Relaxed structures from a DFT study of BH3 adsorbed on bare Si(100), with buckled dimers (p(2×2))

They can include metastable forms and reference structures, such as a clean host or a free molecule. Learned potentials proposed many of the starting structures, and made any amorphous part.

A slab (BH19Si56), relaxed in r2SCAN+rVV10 with the first 32 atoms held:
76
Lattice="10.8715 0 0 0 10.8715 0 0 0 26" pbc="T T F"
H 0.814 0.797 5.007
H 6.227 0.815 5
H 1.92 1.904 5.007
H 7.338 1.927 5
H 3.515 3.532 5.007
H 8.969 3.509 5
H 4.622 4.638 5.007
H 10.08 4.62 5
H 6.25 6.233 5.007
H 0.791 6.251 5
H 7.356 7.339 5.007
H 1.903 7.362 5
H 3.533 8.945 5
H 8.951 8.968 5.007
H 4.644 10.056 5
H 10.057 10.074 5.007
Si 0 0 5.929
Si 5.436 0 5.929
Si 2.718 2.718 5.929
Si 8.154 2.718 5.929
Si 0 5.436 5.929
Si 5.436 5.436 5.929
Si 2.718 8.154 5.929
Si 8.154 8.154 5.929
Si 4.077 1.359 7.287
Si 9.513 1.359 7.287
Si 1.359 4.077 7.287
Si 6.795 4.077 7.287
Si 4.077 6.795 7.287
Si 9.513 6.795 7.287
Si 1.359 9.513 7.287
Si 6.795 9.513 7.287
Si 8.143 0.016 8.639
Si 5.48 2.674 8.639
Si 10.824 2.766 8.647
Si 2.702 5.447 8.639
Si 8.167 5.423 8.647
Si 0.044 8.11 8.639
Si 5.397 8.193 8.645
Si 2.728 10.862 8.649
Si 1.335 1.383 9.907
Si 4.09 4.055 9.889
Si 6.78 6.811 9.91
Si 9.535 9.5 9.89
Si 6.82 1.345 10.093
Si 9.493 4.098 10.112
Si 1.373 6.77 10.094
Si 4.062 9.528 10.099
Si 2.722 2.717 11.229
Si 5.443 5.405 11.209
Si 8.185 8.147 11.211
Si 0.001 10.868 11.229
Si 5.44 0.008 11.496
Si 8.146 2.717 11.521
Si 0.002 5.443 11.521
Si 2.711 8.15 11.496
Si 4.175 6.727 12.724
Si 6.864 9.416 12.725
Si 9.67 1.363 12.769
Si 4.083 1.507 12.762
Si 1.356 3.92 12.768
Si 6.622 4.081 12.754
Si 9.51 6.969 12.754
Si 1.211 9.507 12.762
Si 2.024 0.695 13.489
Si 3.426 4.669 13.514
Si 8.921 10.165 13.516
Si 7.601 5.99 13.71
Si 5.94 7.651 13.957
Si 0.453 2.265 14.219
Si 5.017 3.128 14.238
Si 10.463 8.573 14.238
H 7.716 5.872 15.308
B 6.741 6.853 15.642
H 6.003 6.123 16.236
H 7.476 7.594 16.228

A slab (BH19Si56), relaxed in r2SCAN+rVV10 with the first 32 atoms held:
76
Lattice="10.8715 0 0 0 10.8715 0 0 0 26" pbc="T T F"
H 0.814 0.797 5.007
H 6.227 0.815 5
H 1.92 1.904 5.007
H 7.338 1.927 5
H 3.515 3.532 5.007
H 8.969 3.509 5
H 4.622 4.638 5.007
H 10.08 4.62 5
H 6.25 6.233 5.007
H 0.791 6.251 5
H 7.356 7.339 5.007
H 1.903 7.362 5
H 3.533 8.945 5
H 8.951 8.968 5.007
H 4.644 10.056 5
H 10.057 10.074 5.007
Si 0 0 5.929
Si 5.436 0 5.929
Si 2.718 2.718 5.929
Si 8.154 2.718 5.929
Si 0 5.436 5.929
Si 5.436 5.436 5.929
Si 2.718 8.154 5.929
Si 8.154 8.154 5.929
Si 4.077 1.359 7.287
Si 9.513 1.359 7.287
Si 1.359 4.077 7.287
Si 6.795 4.077 7.287
Si 4.077 6.795 7.287
Si 9.513 6.795 7.287
Si 1.359 9.513 7.287
Si 6.795 9.513 7.287
Si 5.484 2.65 8.631
Si 10.839 2.763 8.649
Si 2.704 5.445 8.642
Si 8.201 5.417 8.633
Si 5.391 8.208 8.636
Si 2.717 0.02 8.654
Si 0.012 8.116 8.652
Si 8.141 10.867 8.654
Si 6.806 6.816 9.848
Si 4.076 4.007 9.873
Si 1.341 1.411 9.954
Si 9.495 9.473 9.961
Si 6.819 1.325 10.1
Si 9.525 4.1 10.112
Si 1.353 6.778 10.077
Si 4.061 9.566 10.082
Si 5.494 5.378 11.067
Si 10.86 10.87 11.243
Si 2.703 2.77 11.318
Si 8.069 8.132 11.311
Si 2.689 8.185 11.425
Si 5.414 0.029 11.534
Si 8.177 2.704 11.478
Si 0.037 5.434 11.549
Si 4.197 6.699 12.424
Si 6.662 4.064 12.675
Si 9.661 1.364 12.768
Si 4.124 1.582 12.813
Si 9.545 6.942 12.803
Si 1.248 9.553 12.751
Si 1.445 4.027 12.895
Si 6.712 9.389 12.861
Si 2.07 0.75 13.495
Si 7.529 6.046 13.476
Si 8.82 10.187 13.529
Si 3.47 4.975 13.815
Si 5.733 7.511 13.991
Si 0.469 2.278 14.195
Si 10.434 8.651 14.178
Si 5.085 3.225 14.262
H 3.603 5.937 15.146
B 4.441 7.086 15.561
H 3.555 7.898 15.606
H 4.857 6.605 16.573
